Relaxed crystal structures

NiSc2Se5 (P-6m2), relaxed in r2SCAN+rVV10:
{"group": "P-6m2", "cell": {"a": 3.752, "c": 14.626}, "sites": [["Ni", "1a", 0, 0, 0], ["Sc", "2h", "1/3", "2/3", 0.3773], ["Se", "1b", 0, 0, 0.5], ["Se", "2h", "1/3", "2/3", 0.0807], ["Se", "2i", "2/3", "1/3", 0.2809]]}

NiSc2Se5 (P-3m1), relaxed in r2SCAN+rVV10:
{"group": "P-3m1", "cell": {"a": 3.712, "c": 14.997}, "sites": [["Ni", "1a", 0, 0, 0], ["Se", "2d", "1/3", "2/3", 0.0772], ["Se", "2d", "2/3", "1/3", 0.285], ["Sc", "2d", "1/3", "2/3", 0.3798], ["Se", "1b", 0, 0, 0.5]]}

NiSc2Se5 (C2/m), relaxed in r2SCAN+rVV10:
{"group": "C2/m", "cell": {"a": 13.318, "b": 3.702, "c": 9.424, "beta": 125.96}, "sites": [["Ni", "2a", 0, 0, 0], ["Sc", "4i", 0.5808, 0, 0.3864], ["Se", "4i", 0.4018, 0, 0.0461], ["Se", "4i", 0.1791, 0, 0.3045], ["Se", "2c", 0, 0, 0.5]]}

NiSc2Se5 (Cm), relaxed in r2SCAN+rVV10:
{"group": "Cm", "cell": {"a": 6.445, "b": 11.16, "c": 28.66, "beta": 89.94}, "sites": [["Ni", "2a", 0, 0, 0], ["Ni", "4b", 0.0125, 0.3375, 0.0001], ["Se", "2a", 0.354, 0, 0.043], ["Se", "4b", 0.3362, 0.3385, 0.0426], ["Sc", "2a", 0.6768, 0, 0.1027], ["Se", "2a", 0.0119, 0, 0.1555], ["Se", "4b", 0.0089, 0.3325, 0.1559], ["Sc", "2a", 0.3436, 0, 0.2119], ["Sc", "4b", 0.3428, 0.3341, 0.2118], ["Se", "2a", 0.6767, 0, 0.2671], ["Se", "4b", 0.676, 0.3335, 0.2665], ["Sc", "2a", 0.0099, 0, 0.324], ["Se", "2a", 0.3431, 0, 0.3774], ["Se", "4b", 0.343, 0.3333, 0.3777], ["Sc", "2a", 0.6766, 0, 0.4337], ["Sc", "4b", 0.6759, 0.3341, 0.4337], ["Se", "2a", 0.0096, 0, 0.4889], ["Se", "4b", 0.0093, 0.3335, 0.4883], ["Sc", "2a", 0.3425, 0, 0.5459], ["Se", "2a", 0.6762, 0, 0.5993], ["Se", "4b", 0.676, 0.3331, 0.5993], ["Sc", "2a", 0.0096, 0, 0.6559], ["Sc", "4b", 0.0088, 0.3336, 0.6559], ["Se", "2a", 0.3422, 0, 0.7103], ["Se", "4b", 0.3422, 0.3333, 0.7095], ["Se", "2a", 0.6742, 0, 0.7968], ["Se", "4b", 0.6749, 0.3336, 0.7971], ["Ni", "2a", 0.0077, 0, 0.8366], ["Ni", "4b", 0.008, 0.3335, 0.8366], ["Se", "2a", 0.3432, 0, 0.8765], ["Se", "4b", 0.3402, 0.3343, 0.8762], ["Se", "2a", 0.6731, 0, 0.9555], ["Se", "4b", 0.6754, 0.3336, 0.9599]]}

NiSc2Se5 (P1), relaxed in r2SCAN+rVV10:
{"group": "P1", "cell": {"a": 7.752, "b": 12.285, "c": 12.37, "alpha": 96.01, "beta": 94.79, "gamma": 70.25}, "sites": [["Ni", "1a", 0, 0, 0], ["Ni", "1a", 0.3353, 0.3321, 0.0017], ["Ni", "1a", 0.6696, 0.6619, -0.0032], ["Ni", "1a", 0.5001, -0.0009, 0.001], ["Ni", "1a", 0.8351, 0.3311, -0.0025], ["Ni", "1a", 0.1682, 0.6646, 0.0048], ["Se", "1a", 0.7072, 0.0902, 0.0561], ["Se", "1a", 0.0421, 0.42, 0.0623], ["Se", "1a", 0.3803, 0.7507, 0.0577], ["Se", "1a", 0.7133, 0.832, 0.0574], ["Se", "1a", 0.0485, 0.1686, 0.063], ["Se", "1a", 0.3912, 0.4979, 0.0555], ["Se", "1a", 0.2919, 0.9114, 0.9431], ["Se", "1a", 0.9642, 0.5733, 0.9437], ["Se", "1a", 0.6246, 0.2435, 0.9362], ["Se", "1a", 0.2826, 0.1656, 0.9454], ["Se", "1a", 0.9538, 0.8294, 0.9443], ["Se", "1a", 0.6208, 0.4941, 0.9333], ["Se", "1a", -0.0246, -0.0302, 0.2653], ["Se", "1a", 0.3295, 0.3146, 0.2814], ["Se", "1a", 0.6446, 0.6483, 0.282], ["Se", "1a", 0.4863, -0.0218, 0.2813], ["Se", "1a", 0.8031, 0.3122, 0.2816], ["Se", "1a", 0.1519, 0.6541, 0.262], ["Sc", "1a", 0.3065, 0.8177, 0.2858], ["Sc", "1a", 0.6542, 0.1513, 0.2906], ["Sc", "1a", 0.4803, 0.4782, 0.2904], ["Sc", "1a", 0.8273, 0.8111, 0.2859], ["Sc", "1a", 0.3357, 0.3337, 0.5013], ["Sc", "1a", 0.667, 0.6641, 0.5008], ["Sc", "1a", 0.5024, 0.0008, 0.5006], ["Sc", "1a", 0.8341, 0.3312, 0.5014], ["Se", "1a", 0.3381, 0.8359, 0.4992], ["Se", "1a", 0.6677, 0.1654, 0.5048], ["Se", "1a", -0.0048, 0.4962, 0.4978], ["Se", "1a", 0.174, 0.1681, 0.4982], ["Se", "1a", 0.5027, 0.5004, 0.5046], ["Se", "1a", 0.8311, 0.8288, 0.4995], ["Sc", "1a", 0.3398, 0.847, 0.712], ["Sc", "1a", 0.0257, 0.5134, 0.7119], ["Sc", "1a", 0.1806, 0.1863, 0.7125], ["Sc", "1a", 0.864, 0.854, 0.712], ["Se", "1a", 0.0257, 0.0178, 0.7341], ["Se", "1a", 0.3413, 0.3502, 0.7207], ["Se", "1a", 0.692, 0.6944, 0.7218], ["Se", "1a", 0.5164, 0.0092, 0.7215], ["Se", "1a", 0.8671, 0.3532, 0.721], ["Se", "1a", 0.1845, 0.6896, 0.7333]]}

NiSc2Se5 (P-3), relaxed in r2SCAN+rVV10:
{"group": "P-3", "cell": {"a": 6.881, "c": 34.754}, "sites": [["Sc", "2d", "1/3", "2/3", 0.0065], ["Sc", "2c", 0, 0, 0.0798], ["Sc", "2d", "2/3", "1/3", 0.093], ["Sc", "2d", "1/3", "2/3", 0.1662], ["Sc", "2c", 0, 0, 0.1793], ["Sc", "2d", "2/3", "1/3", 0.2552], ["Sc", "2d", "1/3", "2/3", 0.2645], ["Sc", "2c", 0, 0, 0.3285], ["Se", "6g", 0.3569, 0.3334, 0.0431], ["Se", "6g", 0.3095, -0.0006, 0.1293], ["Se", "6g", 0.0186, 0.6622, 0.2153], ["Se", "6g", 0.9843, 0.3409, 0.302], ["Se", "6g", 0.1745, 0.3358, 0.3883], ["Se", "2d", "2/3", "1/3", 0.3882], ["Ni", "2c", 0, 0, 0.4259], ["Ni", "6g", 0.4984, 0.0039, 0.4256], ["Se", "6g", 0.3337, 0.171, 0.4616], ["Se", "2d", "1/3", "2/3", 0.4624]]}

NiSe2 (P63/mmc), relaxed in r2SCAN+rVV10:
{"group": "P6_3/mmc", "cell": {"a": 3.526, "c": 11.239}, "sites": [["Ni", "2a", 0, 0, 0], ["Se", "4f", "1/3", "2/3", 0.1093]]}

NiSc2Se5 (P-3m1), relaxed in r2SCAN+rVV10:
{"group": "P-3m1", "cell": {"a": 7.391, "c": 29.396}, "sites": [["Sc", "1a", 0, 0, 0], ["Sc", "3e", 0.5, 0, 0], ["Se", "2d", "1/3", "2/3", 0.0532], ["Se", "6i", 0.8356, 0.1644, 0.0552], ["Sc", "2d", "2/3", "1/3", 0.1083], ["Se", "2c", 0, 0, 0.1659], ["Se", "6i", 0.4985, 0.5015, 0.1628], ["Sc", "2d", "1/3", "2/3", 0.2157], ["Sc", "6i", 0.8325, 0.1675, 0.2176], ["Se", "2d", "2/3", "1/3", 0.2719], ["Se", "6i", 0.1711, 0.8289, 0.2731], ["Sc", "2c", 0, 0, 0.3201], ["Se", "2d", "1/3", "2/3", 0.3804], ["Se", "6i", 0.8341, 0.1659, 0.3798], ["Ni", "2c", 0, 0, 0.4215], ["Ni", "6i", 0.4976, 0.5024, 0.4201], ["Se", "2d", "2/3", "1/3", 0.4612], ["Se", "6i", 0.1671, 0.8329, 0.4609]]}

NiSc2Se5 (Cm), relaxed in r2SCAN+rVV10:
{"group": "Cm", "cell": {"a": 6.438, "b": 11.144, "c": 43.062, "beta": 89.95}, "sites": [["Ni", "2a", 0.992, 0, 0], ["Ni", "4b", 0.0027, 0.3369, 0], ["Se", "2a", 0.3411, 0, 0.0283], ["Se", "4b", 0.3279, 0.3375, 0.0283], ["Sc", "2a", 0.6661, 0, 0.068], ["Se", "2a", 0.0008, 0, 0.1032], ["Se", "4b", -0.0017, 0.3326, 0.1035], ["Sc", "2a", 0.3328, 0, 0.1408], ["Sc", "4b", 0.332, 0.3341, 0.1407], ["Se", "2a", 0.6658, 0, 0.1776], ["Se", "4b", 0.6653, 0.3334, 0.1772], ["Sc", "2a", -0.0007, 0, 0.2154], ["Se", "2a", 0.3327, 0, 0.251], ["Se", "4b", 0.3324, 0.3332, 0.2513], ["Sc", "2a", 0.6661, 0, 0.2885], ["Sc", "4b", 0.6654, 0.3341, 0.2885], ["Se", "2a", -0.0009, 0, 0.3254], ["Se", "4b", -0.0012, 0.3335, 0.3249], ["Sc", "2a", 0.3324, 0, 0.3633], ["Se", "2a", 0.6659, 0, 0.3988], ["Se", "4b", 0.666, 0.3331, 0.399], ["Sc", "2a", -0.0006, 0, 0.4365], ["Sc", "4b", -0.0013, 0.334, 0.4365], ["Se", "2a", 0.332, 0, 0.4732], ["Se", "4b", 0.3325, 0.3335, 0.4727], ["Sc", "2a", 0.6654, 0, 0.512], ["Se", "2a", 0.0031, 0, 0.5466], ["Se", "4b", 0.0011, 0.3356, 0.5478], ["Sc", "4b", 0.3374, 0.3331, 0.5806], ["Se", "2a", 0.6716, 0, 0.6216], ["Se", "4b", 0.6697, 0.3332, 0.6215], ["Sc", "2a", 0.0027, 0, 0.6605], ["Sc", "4b", 0.0037, 0.3332, 0.6604], ["Se", "2a", 0.3366, 0, 0.6952], ["Se", "4b", 0.3365, 0.3332, 0.6954], ["Se", "2a", 0.6683, 0, 0.7556], ["Se", "4b", 0.6682, 0.3333, 0.7556], ["Ni", "2a", 0.0014, 0, 0.7821], ["Ni", "4b", 0.0014, 0.3333, 0.7821], ["Se", "2a", 0.3347, 0, 0.8086], ["Se", "4b", 0.3344, 0.3334, 0.8086], ["Se", "2a", 0.6668, 0, 0.8651], ["Se", "4b", 0.6667, 0.3333, 0.8655], ["Ni", "2a", -0.0005, 0, 0.8921], ["Ni", "4b", 0.0001, 0.3335, 0.8921], ["Se", "2a", 0.3353, 0, 0.9193], ["Se", "4b", 0.3318, 0.3346, 0.9193], ["Se", "2a", 0.6659, 0, 0.9701], ["Se", "4b", 0.6659, 0.3334, 0.973]]}

NiSc2Se5 (P21/m), relaxed in r2SCAN+rVV10:
{"group": "P2_1/m", "cell": {"a": 6.623, "b": 3.738, "c": 29.107, "beta": 91.79}, "sites": [["Ni", "2e", 0.1312, 0.25, 0.0417], ["Ni", "2e", 0.6384, 0.25, 0.8679], ["Sc", "2e", 0.2324, 0.25, 0.3352], ["Sc", "2e", 0.255, 0.25, 0.6638], ["Sc", "2e", 0.5661, 0.25, 0.22], ["Sc", "2e", 0.5913, 0.25, 0.5489], ["Se", "2e", 0.2201, 0.25, 0.1757], ["Se", "2e", 0.2519, 0.25, 0.4998], ["Se", "2e", 0.2972, 0.25, 0.831], ["Se", "2e", 0.4465, 0.25, 0.083], ["Se", "2e", 0.5724, 0.25, 0.3902], ["Se", "2e", 0.5948, 0.25, 0.7185], ["Se", "2e", 0.7987, 0.25, 0.0083], ["Se", "2e", 0.8959, 0.25, 0.2824], ["Se", "2e", 0.9191, 0.25, 0.6112], ["Se", "2e", 0.9414, 0.25, 0.9106]]}
